Relaxed point defects in C3H2NS2 (P21/c)

Each is one defect in a periodic cell, named by the atoms that it adds and removes. Nearby atoms may have rearranged, and its site needn't be the most stable one. Unless it was free, the lattice is the bulk crystal's, which may come from another functional.

One interstitial H atom (C36H25N12S24, charge +1), loosely relaxed in r2SCAN+rVV10:
97
Lattice="0 10.0809 0 1.5743 0 10.9886 11.603 0 0.1662" pbc="T T T"
S 3.47 2.384 0.303
S 7.342 2.442 0.332
S 11.214 2.354 0.418
N 0.193 4.982 0.645
N 4.152 4.981 0.685
N 8.09 5.02 0.692
C 0.209 3.771 1.1
C 4.126 3.775 1.156
C 8.024 3.82 1.177
H 3.529 0.224 1.435
H 11.336 0.193 1.538
H 7.295 0.29 1.477
C 3.816 1.26 1.58
C 7.628 1.314 1.612
C 11.584 1.237 1.69
H 1.898 6.202 2.003
H 9.568 6.296 2.042
H 5.71 6.205 2.077
C 0.556 1.724 2.633
C 4.4 1.731 2.692
C 8.203 1.777 2.731
S 0.871 3.424 2.671
S 4.758 3.421 2.737
S 8.61 3.455 2.77
C 2.158 6.785 2.881
C 9.853 6.84 2.94
S 1.772 8.47 2.851
S 5.682 8.48 2.906
C 6.001 6.782 2.951
S 9.464 8.514 3.002
H 0.879 1.147 3.495
H 4.681 1.148 3.563
H 8.406 1.195 3.624
C 2.76 6.32 3.985
C 10.48 6.312 4.002
H 3.086 5.293 4.114
H 10.821 5.286 4.076
C 6.562 6.296 4.067
H 6.82 5.252 4.214
C 2.392 8.83 4.434
C 6.31 8.818 4.494
C 10.105 8.795 4.588
N 2.324 10.031 4.922
N 6.322 10.028 4.957
N 10.02 9.988 5.107
S 3.096 7.447 5.259
S 10.826 7.385 5.319
S 6.913 7.409 5.352
S 6.221 2.645 5.81
S 2.357 2.668 5.761
S 10.172 2.613 5.94
N 2.903 0.045 6.171
N 6.867 0.045 6.219
N 10.515 0.036 6.375
C 2.945 1.259 6.625
C 6.846 1.256 6.683
C 10.65 1.265 6.869
H 2.529 4.837 6.867
H 6.265 4.811 6.932
C 2.759 3.788 7.024
H 10.379 4.812 6.956
H 10.549 9.306 7.017
C 6.555 3.776 7.083
C 10.569 3.764 7.165
H 1.256 8.913 7.433
H 4.638 8.933 7.557
H 8.241 8.896 7.588
C 3.325 3.303 8.139
S 3.601 1.598 8.2
C 7.123 3.313 8.206
S 7.455 1.616 8.273
C 11.071 3.297 8.319
S 11.286 1.587 8.42
S 8.434 6.61 8.362
S 4.568 6.654 8.37
C 1.261 8.337 8.356
C 4.914 8.346 8.427
C 8.666 8.321 8.409
S 12.41 6.668 8.451
H 3.645 3.88 9.002
H 7.38 3.899 9.083
H 11.388 3.88 9.182
C 1.766 8.782 9.517
C 5.49 8.814 9.544
C 9.249 8.827 9.511
H 2.136 9.791 9.668
H 5.767 9.852 9.698
H 9.404 9.887 9.689
C 9.102 6.295 9.942
C 5.192 6.294 9.953
C 12.921 6.285 10.067
N 5.171 5.086 10.418
N 9.123 5.093 10.417
N 12.86 5.076 10.524
S 1.941 7.654 10.811
S 5.838 7.684 10.814
S 9.702 7.728 10.772

One interstitial H atom (C36H25N12S24, charge -1), loosely relaxed in r2SCAN+rVV10:
97
Lattice="0 10.0809 0 1.5743 0 10.9886 11.603 0 0.1662" pbc="T T T"
S 3.505 2.402 0.327
S 7.365 2.308 0.359
S 11.238 2.451 0.395
N 0.366 5.039 0.596
N 4.13 5.02 0.709
N 7.896 4.946 0.758
C 0.311 3.836 1.078
C 7.947 3.732 1.208
C 4.13 3.81 1.172
H 3.568 0.247 1.468
H 7.56 0.156 1.496
H 11.218 0.302 1.556
C 7.787 1.207 1.638
C 3.853 1.285 1.604
C 11.544 1.329 1.682
H 9.681 6.053 2.135
H 5.769 6.197 2.058
H 1.794 6.271 2.062
C 0.519 1.797 2.632
C 8.36 1.713 2.74
C 4.439 1.767 2.709
S 0.901 3.479 2.672
S 4.783 3.46 2.747
S 8.628 3.421 2.783
C 2.098 6.848 2.932
C 6.026 6.779 2.937
S 9.599 8.356 2.886
S 1.746 8.538 2.911
S 5.637 8.462 2.896
C 9.913 6.655 3.007
H 0.747 1.214 3.517
H 8.712 1.141 3.598
H 4.733 1.188 3.58
C 6.63 6.316 4.041
C 2.701 6.363 4.027
H 2.987 5.326 4.157
H 6.962 5.291 4.171
C 10.376 6.187 4.175
H 10.565 5.137 4.383
C 10.18 8.739 4.492
C 6.266 8.822 4.478
C 2.421 8.892 4.473
N 2.435 0.02 4.937
N 10.222 9.946 4.925
N 6.22 10.022 4.96
S 6.959 7.442 5.316
S 3.062 7.482 5.3
S 10.649 7.326 5.458
S 6.195 2.645 5.837
S 2.485 2.735 5.772
S 9.879 2.878 5.811
H 11.903 1.497 5.869
N 6.791 0.021 6.211
N 2.984 0.095 6.198
N 10.477 0.012 6.261
C 11.027 1.237 6.471
C 3.022 1.31 6.648
C 6.829 1.232 6.672
H 2.553 4.877 6.924
H 6.348 4.791 6.977
C 6.604 3.746 7.114
C 2.819 3.836 7.066
C 10.375 3.824 7.172
H 10.118 4.881 7.172
H 4.619 8.938 7.556
H 8.672 8.911 7.584
H 12.145 8.903 7.629
S 3.642 1.636 8.24
S 7.527 1.562 8.229
S 11.344 1.562 8.215
C 3.344 3.338 8.195
C 7.196 3.254 8.212
C 11.02 3.28 8.216
S 4.545 6.665 8.387
C 4.891 8.356 8.432
S 12.253 6.629 8.454
S 8.356 6.655 8.454
C 8.815 8.32 8.484
C 12.515 8.336 8.483
H 7.523 3.827 9.075
H 11.331 3.828 9.1
H 3.608 3.907 9.08
C 1.5 8.847 9.408
C 5.462 8.833 9.547
H 1.711 9.903 9.542
C 9.415 8.753 9.601
H 9.809 9.759 9.707
H 5.757 9.868 9.684
C 5.169 6.313 9.971
C 8.971 6.256 10.029
C 12.95 6.325 10.022
N 5.159 5.105 10.437
N 8.901 5.049 10.498
N 12.982 5.121 10.496
S 1.927 7.756 10.69
S 5.808 7.711 10.821
S 9.679 7.618 10.884

One interstitial N atom (C36H24N13S24, charge +1), loosely relaxed in r2SCAN+rVV10:
97
Lattice="0 10.0809 0 1.5743 0 10.9886 11.603 0 0.1662" pbc="T T T"
S 7.311 2.466 0.347
S 3.468 2.443 0.391
H 10.66 0.367 0.614
N 0.324 5.091 0.594
N 4.228 5.032 0.72
N 8.069 5.044 0.712
C 11.159 1.211 1.09
C 0.287 3.853 1.057
C 4.157 3.836 1.213
C 8.008 3.841 1.188
H 7.31 0.305 1.481
H 3.47 0.308 1.566
C 7.631 1.333 1.619
C 3.778 1.342 1.687
H 9.668 6.243 2.034
H 5.79 6.245 2.108
N 0.85 3.611 2.23
C 11.715 1.038 2.304
H 1.976 6.048 2.276
C 8.239 1.787 2.727
H 11.663 0.085 2.816
C 4.381 1.821 2.792
S 4.768 3.496 2.803
S 8.642 3.464 2.764
C 9.945 6.805 2.92
S 5.716 8.516 2.944
S 9.534 8.48 2.943
S 0.89 2.25 3.041
C 6.074 6.828 2.979
S 1.951 8.381 2.95
C 2.268 6.689 3.102
H 8.495 1.194 3.6
H 4.641 1.244 3.674
C 10.56 6.317 4.009
H 10.902 5.291 4.104
C 6.666 6.356 4.087
H 6.958 5.321 4.228
C 2.831 6.282 4.248
H 3.097 5.253 4.463
C 2.53 8.83 4.529
C 10.208 8.809 4.51
C 6.365 8.874 4.514
N 6.353 0.003 4.979
N 10.199 10.019 4.984
N 2.493 10.059 4.951
S 10.877 7.406 5.318
S 3.178 7.482 5.448
S 7.016 7.479 5.359
S 10.101 2.631 5.799
S 6.275 2.708 5.837
S 2.422 2.741 5.876
N 10.749 0.04 6.235
N 3.054 0.104 6.202
N 6.91 0.1 6.231
C 3.056 1.311 6.676
C 6.905 1.311 6.693
C 10.73 1.257 6.688
H 10.151 4.815 6.872
C 10.439 3.783 7.041
H 2.573 4.874 7.036
H 6.354 4.869 6.96
C 6.632 3.831 7.107
C 2.831 3.827 7.159
H 12.349 8.914 7.548
H 4.726 8.948 7.556
H 8.485 8.988 7.598
C 3.432 3.32 8.245
C 11.007 3.331 8.171
C 7.216 3.359 8.219
S 3.741 1.622 8.25
S 11.342 1.641 8.265
S 7.552 1.666 8.265
S 4.654 6.676 8.4
S 8.462 6.709 8.41
C 4.981 8.371 8.44
C 12.652 8.358 8.432
S 12.252 6.69 8.485
C 8.776 8.406 8.467
H 11.257 3.932 9.038
H 3.766 3.884 9.112
H 7.508 3.943 9.086
C 1.705 8.859 9.332
H 2.05 9.886 9.405
C 5.531 8.854 9.566
C 9.335 8.883 9.59
H 5.808 9.893 9.711
H 9.588 9.926 9.746
C 5.273 6.334 9.986
C 9.091 6.358 9.991
C 12.934 6.404 10.043
N 5.272 5.121 10.448
N 9.098 5.143 10.443
N 12.902 5.195 10.55
S 2.057 7.793 10.64
S 5.852 7.743 10.853
S 9.684 7.761 10.864
S 12.65 2.641 11.13

One interstitial N atom (C36H24N13S24, charge -1), loosely relaxed in r2SCAN+rVV10:
97
Lattice="0 10.0809 0 1.5743 0 10.9886 11.603 0 0.1662" pbc="T T T"
N 4.373 7.324 0.102
S 7.279 2.39 0.367
S 11.201 2.359 0.414
S 3.472 2.299 0.488
N 0.201 4.976 0.639
N 8.01 4.973 0.744
N 4.262 4.878 0.912
C 0.209 3.769 1.1
C 7.964 3.767 1.213
C 4.179 3.679 1.346
H 7.274 0.225 1.481
H 11.289 0.198 1.545
C 7.607 1.248 1.626
H 3.384 0.177 1.656
C 11.55 1.241 1.69
C 3.696 1.2 1.812
H 2.164 6.216 1.959
H 5.565 6.147 2.144
H 9.578 6.185 2.113
C 0.517 1.729 2.635
C 8.215 1.704 2.731
S 0.853 3.424 2.677
S 8.608 3.386 2.783
C 4.304 1.645 2.918
S 4.807 3.298 2.935
C 2.287 6.783 2.876
S 1.808 8.442 2.858
S 5.658 8.417 2.942
S 9.527 8.459 2.94
C 5.944 6.715 2.996
C 9.869 6.766 2.983
H 0.813 1.15 3.505
H 8.475 1.113 3.603
H 4.539 1.04 3.786
C 2.849 6.327 4.004
H 3.246 5.324 4.12
C 6.54 6.236 4.098
C 10.456 6.288 4.09
H 10.739 5.251 4.23
H 6.779 5.189 4.255
C 2.374 8.818 4.462
C 6.353 8.767 4.502
C 10.18 8.812 4.512
N 2.28 10.023 4.932
N 6.398 9.982 4.955
N 10.18 10.023 4.973
S 3.069 7.445 5.313
S 6.957 7.357 5.357
S 10.81 7.411 5.362
S 2.305 2.702 5.714
S 10.066 2.638 5.848
S 6.173 2.562 5.862
N 6.998 0.005 6.193
N 10.734 0.036 6.23
N 2.817 0.069 6.195
C 2.852 1.296 6.615
C 6.933 1.204 6.679
C 10.715 1.244 6.697
H 2.507 4.898 6.765
C 2.702 3.849 6.958
H 6.094 4.701 7.043
H 10.103 4.79 6.997
C 6.48 3.691 7.141
C 10.404 3.756 7.131
H 4.35 8.581 7.452
H 8.587 8.836 7.503
H 12.381 8.9 7.644
C 3.235 3.386 8.097
S 7.59 1.585 8.245
S 3.472 1.683 8.195
C 7.122 3.248 8.231
C 10.986 3.286 8.243
S 11.349 1.598 8.277
S 8.419 6.599 8.415
C 4.847 8.267 8.364
C 8.856 8.269 8.387
S 12.272 6.629 8.476
C 12.655 8.312 8.513
S 4.773 6.546 8.646
H 5.406 0.149 8.883
H 3.556 3.986 8.946
H 7.343 3.836 9.117
H 11.258 3.866 9.12
C 5.419 9.183 9.158
C 1.662 8.77 9.45
C 9.432 8.758 9.493
H 1.985 9.796 9.585
H 9.726 9.793 9.619
C 9.051 6.266 9.997
C 12.902 6.263 10.052
C 5.444 6.393 10.314
N 9.036 5.062 10.474
N 12.83 5.064 10.535
N 5.33 5.101 10.648
S 2.002 7.638 10.714
S 6.171 8.918 10.667
S 9.696 7.675 10.82

One interstitial N atom (C36H24N13S24, charge -3), loosely relaxed in r2SCAN+rVV10:
97
Lattice="0 10.0809 0 1.5743 0 10.9886 11.603 0 0.1662" pbc="T T T"
S 4.086 7.678 0.075
S 7.425 2.505 0.271
S 11.339 2.713 0.319
N 3.993 4.816 0.53
C 4.185 3.515 0.718
N 7.944 5.13 0.706
N 11.618 5.276 1.008
H 10.546 0.631 1.247
C 11.447 1.231 1.198
C 7.966 3.907 1.155
H 7.5 0.349 1.393
C 7.751 1.392 1.549
C 11.615 4.048 1.513
C 0.984 0.793 1.656
N 2.118 1.486 1.763
H 5.645 6.067 2.075
H 0.903 9.889 2.139
H 9.726 6.449 2.232
C 3.16 0.908 2.367
S 4.602 3.222 2.42
H 2.229 5.507 2.52
H 3.114 9.92 2.613
C 4.334 1.537 2.681
C 8.281 1.884 2.681
S 8.559 3.578 2.741
S 5.699 8.38 2.816
C 6.003 6.68 2.899
S 9.612 8.731 3.043
S 11.86 3.71 3.138
C 9.87 7.028 3.137
H 5.134 1.011 3.184
S 1.752 7.786 3.177
C 2.451 6.217 3.307
H 8.56 1.314 3.56
C 6.604 6.219 4.003
H 6.843 5.175 4.165
C 10.356 6.54 4.286
H 10.704 5.508 4.363
C 3.229 5.985 4.371
C 6.395 8.757 4.368
H 3.747 5.048 4.533
C 2.447 8.421 4.643
C 10.151 9.079 4.659
N 6.423 9.974 4.799
N 2.265 9.646 5.03
N 10.161 0.207 5.122
S 7.023 7.365 5.235
S 3.449 7.273 5.512
S 2.283 2.43 5.623
S 6.228 2.595 5.555
S 10.661 7.661 5.567
N 6.976 0.036 6.048
S 10.168 2.906 6.001
N 2.941 9.923 6.203
N 10.672 0.276 6.399
C 2.946 1.095 6.547
C 6.93 1.266 6.468
H 2.37 4.659 6.613
H 6.219 4.795 6.621
C 2.673 3.637 6.812
C 6.547 3.775 6.792
C 10.718 1.484 6.865
H 10.338 5.055 7.135
C 10.557 4.004 7.284
H 8.413 9.033 7.547
H 12.449 9.102 7.694
C 3.326 3.25 7.919
C 7.111 3.357 7.933
H 4.773 9.256 7.855
S 3.678 1.568 8.066
S 7.487 1.678 8.052
S 11.388 1.806 8.442
C 11.121 3.51 8.396
S 8.299 6.778 8.411
S 4.615 6.913 8.419
C 8.697 8.458 8.421
S 12.37 6.823 8.519
C 12.676 8.527 8.583
H 3.668 3.878 8.74
C 4.97 8.585 8.681
H 7.307 3.957 8.813
H 11.458 4.076 9.262
C 9.318 8.929 9.51
C 1.571 9.017 9.56
H 9.632 9.961 9.627
H 1.799 10.06 9.747
C 5.426 8.938 9.891
C 5.167 6.373 9.976
C 8.988 6.42 9.967
N 5.184 5.122 10.246
C 12.892 6.502 10.16
H 5.63 9.96 10.212
N 8.973 5.22 10.437
S 5.665 2.296 10.552
N 12.818 5.326 10.67
S 9.673 7.818 10.795
S 1.86 7.925 10.878

One interstitial N atom (C36H24N13S24, charge -2, atomic moments summing to 0.6 μB), loosely relaxed in r2SCAN+rVV10:
97
Lattice="0 10.0809 0 1.5743 0 10.9886 11.603 0 0.1662" pbc="T T T"
S 4.095 7.663 0.082
S 7.423 2.504 0.288
S 11.282 2.729 0.288
N 3.89 4.816 0.553
C 4.078 3.516 0.719
N 7.965 5.129 0.717
H 10.617 0.541 0.985
N 11.71 5.241 0.996
C 11.463 1.216 1.08
C 7.982 3.908 1.164
H 7.502 0.34 1.401
C 11.719 4.023 1.512
C 0.978 0.771 1.568
C 7.757 1.382 1.558
N 2.081 1.505 1.738
H 0.926 9.844 1.992
H 5.717 6.125 2.074
H 9.722 6.396 2.22
C 3.097 0.956 2.409
S 4.609 3.265 2.416
H 2.284 5.536 2.513
C 8.297 1.866 2.688
H 3.039 9.988 2.709
C 4.242 1.627 2.78
S 8.575 3.562 2.751
S 5.707 8.431 2.832
C 6.045 6.739 2.908
S 9.632 8.684 3.02
S 11.997 3.663 3.116
C 9.892 6.979 3.118
S 1.778 7.802 3.187
C 2.49 6.24 3.311
H 4.959 1.141 3.435
H 8.576 1.289 3.563
C 6.652 6.287 4.013
H 6.918 5.248 4.173
C 10.377 6.498 4.27
H 10.705 5.465 4.375
C 3.253 6.004 4.384
C 6.391 8.805 4.387
H 3.765 5.067 4.563
C 10.173 9.039 4.635
C 2.453 8.446 4.657
N 6.396 10.021 4.823
N 2.266 9.671 5.041
N 10.177 0.17 5.089
S 7.048 7.429 5.256
S 3.441 7.291 5.526
S 10.682 7.623 5.547
S 2.239 2.44 5.633
S 6.229 2.651 5.617
S 10.135 2.872 5.964
N 6.955 0.073 6.071
N 2.934 9.949 6.218
N 10.68 0.249 6.368
C 6.915 1.298 6.503
C 2.927 1.12 6.563
H 2.324 4.664 6.623
H 6.217 4.843 6.704
C 10.701 1.458 6.83
C 2.637 3.646 6.825
C 6.545 3.82 6.861
H 10.256 5.023 7.103
C 10.497 3.976 7.249
H 8.416 9.027 7.569
H 12.441 9.011 7.634
C 3.295 3.268 7.932
H 4.791 9.24 7.859
C 7.121 3.384 7.99
S 3.66 1.589 8.08
S 7.499 1.703 8.078
S 11.361 1.787 8.408
C 11.063 3.488 8.362
S 8.309 6.769 8.42
S 4.617 6.898 8.417
C 8.707 8.45 8.441
S 12.391 6.749 8.508
C 12.685 8.453 8.531
C 4.984 8.567 8.685
H 3.628 3.902 8.751
H 7.335 3.975 8.872
H 11.377 4.061 9.231
C 9.336 8.921 9.526
C 1.594 8.974 9.488
H 1.838 10.021 9.625
H 9.65 9.953 9.643
C 5.451 8.918 9.892
C 5.137 6.374 9.992
C 9 6.426 9.98
C 12.943 6.465 10.144
H 5.667 9.936 10.212
N 5.095 5.12 10.263
N 8.976 5.226 10.455
S 5.549 2.279 10.58
N 12.905 5.289 10.666
S 9.704 7.813 10.811
S 1.905 7.908 10.822

One interstitial S atom (C36H24N12S25, charge -2), loosely relaxed in r2SCAN+rVV10:
97
Lattice="0 10.0809 0 1.5743 0 10.9886 11.603 0 0.1662" pbc="T T T"
S 3.811 2.199 0.201
S 1.537 4.45 0.208
S 10.774 1.545 0.292
S 7.421 2.391 0.256
N 4.572 4.792 0.581
N 7.689 5.052 0.744
N 10.58 4.938 0.932
C 4.431 3.597 1.06
C 7.798 3.832 1.169
C 11.731 4.421 1.276
H 3.703 0.079 1.383
H 0.751 0.246 1.381
H 7.559 0.241 1.391
C 0.28 1.236 1.387
C 4.017 1.108 1.52
C 7.712 1.299 1.565
H 2.097 5.94 2.071
H 5.797 6.118 2.122
H 9.625 6.245 2.271
C 0.691 2.026 2.415
C 4.466 1.6 2.685
C 8.154 1.821 2.717
S 4.808 3.289 2.723
S 8.41 3.519 2.753
S 1.94 8.25 2.832
S 11.767 3.656 2.909
C 2.31 6.565 2.943
S 5.708 8.405 2.923
S 9.58 8.587 2.949
C 6.051 6.715 2.993
C 9.84 6.891 3.121
H 1.394 1.632 3.151
H 4.632 1.038 3.595
H 8.451 1.26 3.597
C 2.839 6.128 4.093
C 6.637 6.265 4.111
H 3.109 5.094 4.274
H 6.948 5.236 4.254
C 10.413 6.475 4.26
H 10.692 5.444 4.447
C 2.562 8.648 4.406
C 6.321 8.783 4.502
C 10.161 9.018 4.521
N 2.583 9.874 4.814
N 10.123 0.151 4.966
N 6.282 9.988 4.972
S 3.135 7.283 5.357
S 6.99 7.41 5.362
S 10.798 7.669 5.452
S 2.325 2.495 5.596
S 6.233 2.598 5.789
S 10.047 2.848 5.91
N 3.086 10.018 6.088
N 6.838 -0.001 6.229
N 10.685 0.233 6.217
C 2.992 1.158 6.518
C 6.855 1.215 6.674
C 10.685 1.429 6.712
H 2.159 4.679 6.684
H 6.421 4.786 6.848
C 2.533 3.674 6.851
C 6.665 3.743 7.017
H 10.143 4.949 7.144
C 10.42 3.904 7.238
H 4.545 8.773 7.634
H 8.856 9.092 7.619
H 12.638 9.027 7.674
C 3.061 3.265 8.012
S 3.495 1.6 8.117
C 7.255 3.283 8.128
S 7.519 1.581 8.234
S 11.365 1.693 8.287
C 11.017 3.381 8.321
S 4.721 6.47 8.375
S 12.299 6.742 8.433
S 8.459 6.833 8.398
C 4.884 8.186 8.484
C 12.778 8.404 8.549
C 8.96 8.485 8.508
H 3.141 3.855 8.929
H 7.585 3.883 8.972
H 11.317 3.931 9.216
C 5.377 8.682 9.626
C 1.641 8.824 9.566
C 9.49 8.882 9.672
H 5.516 9.741 9.815
H 1.83 9.868 9.829
C 5.489 6.128 9.901
H 9.908 9.868 9.857
C 8.968 6.386 9.997
C 12.508 6.374 10.14
N 5.716 4.913 10.27
N 8.864 5.172 10.427
N 12.026 5.288 10.6
S 1.745 7.66 10.845
S 5.814 7.557 10.876
S 9.623 7.716 10.947

One interstitial S atom (C36H24N12S25, charge -1, atomic moments summing to 0.6 μB), loosely relaxed in r2SCAN+rVV10:
97
Lattice="0 10.0809 0 1.5743 0 10.9886 11.603 0 0.1662" pbc="T T T"
S 3.866 2.241 0.199
S 7.54 2.351 0.231
S 1.629 4.57 0.265
N 4.63 4.832 0.573
N 7.747 5.005 0.766
N 10.614 4.882 0.922
C 4.498 3.637 1.056
C 0.198 4.478 1.097
C 7.874 3.786 1.179
H 3.68 0.136 1.408
H 7.638 0.191 1.358
C 4.008 1.162 1.541
C 7.811 1.246 1.538
H 0.298 0.198 1.672
C 11.726 1.262 1.656
H 2.187 6.02 2.09
H 5.782 6.114 2.126
H 9.537 6.166 2.306
C 0.437 2.073 2.563
C 4.466 1.654 2.701
C 8.232 1.75 2.706
S 4.872 3.329 2.722
S 8.457 3.455 2.779
S 11.945 3.755 2.919
S 1.948 8.314 2.855
S 5.725 8.403 2.915
S 9.565 8.512 2.939
C 2.357 6.641 2.97
C 6.051 6.71 2.993
C 9.799 6.813 3.14
H 0.78 1.593 3.482
H 4.627 1.093 3.614
H 8.484 1.178 3.593
C 2.892 6.217 4.122
C 6.625 6.256 4.116
H 3.209 5.195 4.299
H 6.91 5.222 4.274
C 10.359 6.402 4.286
C 2.54 8.737 4.431
H 10.591 5.369 4.509
C 6.338 8.776 4.494
C 10.19 8.943 4.498
N 2.528 9.964 4.839
N 10.198 0.09 4.911
N 6.312 9.984 4.955
S 3.149 7.386 5.375
S 6.983 7.4 5.369
S 10.783 7.599 5.461
S 2.338 2.6 5.614
S 6.22 2.589 5.796
S 10.024 2.777 5.831
N 3.041 0.031 6.108
N 10.748 0.184 6.168
N 6.871 10.074 6.209
C 2.98 1.252 6.536
C 6.865 1.205 6.663
C 10.706 1.383 6.651
H 2.208 4.778 6.714
C 2.563 3.766 6.876
H 6.377 4.775 6.866
C 6.637 3.735 7.028
H 10.063 4.906 7.019
C 10.362 3.87 7.136
H 4.588 8.823 7.635
H 12.639 8.929 7.607
H 8.696 8.999 7.601
C 3.1 3.342 8.028
S 3.523 1.672 8.129
C 7.24 3.275 8.133
S 7.524 1.576 8.223
S 11.333 1.696 8.236
C 10.949 3.379 8.238
S 4.756 6.522 8.381
S 8.45 6.729 8.403
S 12.227 6.673 8.417
C 4.922 8.236 8.486
C 12.763 8.317 8.491
C 8.878 8.401 8.486
H 3.216 3.934 8.935
H 7.559 3.871 8.981
H 11.215 3.945 9.132
C 1.676 8.735 9.487
C 5.426 8.729 9.625
C 9.418 8.833 9.634
H 1.98 9.756 9.704
H 5.585 9.786 9.808
H 9.769 9.847 9.797
C 5.535 6.176 9.898
C 8.994 6.329 10.005
C 12.501 6.312 10.115
N 5.766 4.959 10.265
N 8.917 5.116 10.449
N 12.027 5.225 10.595
S 1.768 7.596 10.786
S 5.867 7.6 10.87
S 9.632 7.689 10.919
S 12.697 1.698 11.146

C in place of one H atom (C37H23N12S24, charge +1), loosely relaxed in r2SCAN+rVV10:
96
Lattice="0 10.0809 0 1.5743 0 10.9886 11.603 0 0.1662" pbc="T T T"
S 3.471 2.349 0.266
S 7.389 2.485 0.406
S 11.312 2.178 0.54
N 4.1 4.973 0.634
N 0.282 4.803 0.719
N 8.087 5.08 0.798
C 4.09 3.766 1.104
C 0.294 3.603 1.218
C 8.056 3.869 1.26
H 3.598 0.203 1.406
H 7.375 0.332 1.541
H 11.402 0.049 1.63
C 3.842 1.25 1.556
C 7.699 1.358 1.682
C 11.644 1.085 1.833
H 2.093 6.003 1.957
H 5.824 6.221 2.033
H 9.456 6.388 2.286
S 1.668 8.303 2.541
C 4.413 1.741 2.666
S 4.728 3.44 2.692
C 8.281 1.817 2.8
S 0.866 3.292 2.819
S 8.681 3.497 2.838
C 2.287 6.711 2.756
S 5.841 8.515 2.815
C 0.544 1.507 2.854
C 6.098 6.807 2.905
S 9.83 8.665 3.012
C 9.86 6.955 3.125
H 4.728 1.168 3.535
H 8.48 1.235 3.692
C 2.965 6.485 3.894
C 6.608 6.326 4.048
C 0.666 0.727 4.078
H 3.437 5.541 4.147
C 2.18 8.889 4.052
H 6.832 5.278 4.218
C 10.346 6.448 4.277
C 6.41 8.863 4.425
N 1.853 0.032 4.507
H 10.41 5.389 4.505
C 10.651 8.967 4.479
N 11.057 0.139 4.87
N 6.407 10.073 4.884
S 3.12 7.801 5.008
S 6.963 7.452 5.321
S 10.876 7.577 5.456
S 2.072 2.912 5.686
N 2.497 0.199 5.756
S 6.209 2.672 5.796
S 10.179 2.665 5.929
N 6.944 0.081 6.152
N 11.128 0.147 6.306
C 2.606 1.371 6.29
C 6.877 1.283 6.637
C 10.861 1.312 6.803
H 6.213 4.823 6.949
C 2.696 3.84 7.014
H 2.517 4.908 6.999
C 6.515 3.79 7.087
H 9.896 4.771 7.117
C 10.267 3.762 7.26
H 4.696 8.936 7.504
H 8.421 8.968 7.64
S 3.408 1.467 7.844
H 12.371 8.762 7.762
C 3.296 3.18 8.014
S 7.454 1.629 8.239
C 7.085 3.316 8.205
S 4.54 6.655 8.322
C 10.762 3.3 8.418
C 4.919 8.341 8.383
S 11.285 1.657 8.453
S 8.414 6.699 8.484
C 8.739 8.397 8.508
S 12.284 6.458 8.55
C 12.642 8.151 8.619
H 3.717 3.632 8.909
H 7.335 3.896 9.088
H 10.859 3.869 9.335
C 5.485 8.804 9.507
C 1.622 8.606 9.571
C 9.332 8.891 9.605
H 1.913 9.639 9.732
H 5.787 9.835 9.656
H 9.592 9.935 9.74
C 5.156 6.279 9.907
C 12.93 6.058 10.124
C 9.085 6.373 10.059
N 5.128 5.066 10.361
N 9.088 5.171 10.537
N 12.932 4.853 10.596
S 1.953 7.456 10.819
S 5.799 7.669 10.777
S 9.727 7.787 10.88

C in place of one H atom (C37H23N12S24, charge -1), loosely relaxed in r2SCAN+rVV10:
96
Lattice="0 10.0809 0 1.5743 0 10.9886 11.603 0 0.1662" pbc="T T T"
S 3.559 2.46 0.195
S 7.441 2.354 0.377
N 4.204 5.061 0.594
N 0.303 4.825 0.682
N 8.013 4.983 0.741
S 11.415 2.124 0.805
C 4.194 3.849 1.058
C 8.045 3.776 1.211
H 3.629 0.293 1.314
C 0.374 3.653 1.251
H 7.545 0.205 1.525
C 3.92 1.329 1.457
C 7.809 1.248 1.659
H 1.956 6.22 1.978
H 5.732 6.228 2.033
H 9.725 6.181 2.069
H 11.545 0.151 2.196
C 11.888 1.174 2.19
S 1.95 8.59 2.529
C 4.483 1.798 2.581
S 4.804 3.493 2.647
C 8.387 1.742 2.764
S 8.7 3.439 2.786
S 1.13 3.563 2.805
C 2.191 6.888 2.801
C 6.019 6.8 2.911
S 9.55 8.434 2.94
S 5.667 8.49 2.883
C 1.023 1.758 3.04
C 9.965 6.755 2.957
H 4.752 1.212 3.455
H 8.7 1.169 3.633
C 6.605 6.315 4.014
C 2.647 6.517 4.005
H 6.893 5.278 4.144
C 10.58 6.287 4.051
C 1.637 1.359 4.218
H 10.947 5.27 4.155
C 2.286 9.031 4.173
H 2.835 5.485 4.289
C 6.302 8.825 4.465
C 10.175 8.775 4.527
N 2.103 0.185 4.68
N 6.275 10.028 4.944
N 10.102 9.966 5.029
S 2.936 7.752 5.187
S 6.956 7.425 5.3
S 10.895 7.397 5.345
S 2.186 2.883 5.564
S 6.135 2.631 5.833
S 10.066 2.589 5.92
N 2.658 0.242 6
N 6.833 0.036 6.2
N 10.661 10.045 6.285
C 2.722 1.453 6.459
C 6.803 1.242 6.672
C 10.674 1.171 6.756
H 2.575 5.029 6.827
C 2.747 3.964 6.955
H 6.176 4.786 6.97
C 6.486 3.755 7.104
H 10.148 4.732 7.076
C 10.408 3.688 7.213
H 4.438 8.995 7.517
H 8.397 8.872 7.597
H 12.262 8.73 7.754
S 3.377 1.675 8.039
C 3.233 3.423 8.066
S 7.44 1.597 8.249
C 7.084 3.286 8.209
S 11.317 1.502 8.335
C 10.983 3.195 8.319
S 4.486 6.706 8.306
S 8.36 6.597 8.425
C 4.76 8.41 8.371
S 12.208 6.44 8.545
C 8.686 8.294 8.469
C 12.538 8.137 8.621
H 3.551 3.895 8.991
H 7.355 3.867 9.084
H 11.284 3.756 9.199
C 5.34 8.896 9.478
C 1.523 8.599 9.568
C 9.267 8.776 9.578
H 5.573 9.944 9.629
H 1.798 9.636 9.726
H 9.549 9.814 9.713
C 5.173 6.359 9.87
C 9.009 6.262 10.005
C 12.86 6.063 10.118
N 5.215 5.15 10.328
N 9.022 5.056 10.476
N 12.87 4.86 10.601
S 5.768 7.773 10.728
S 1.897 7.46 10.82
S 9.637 7.665 10.855
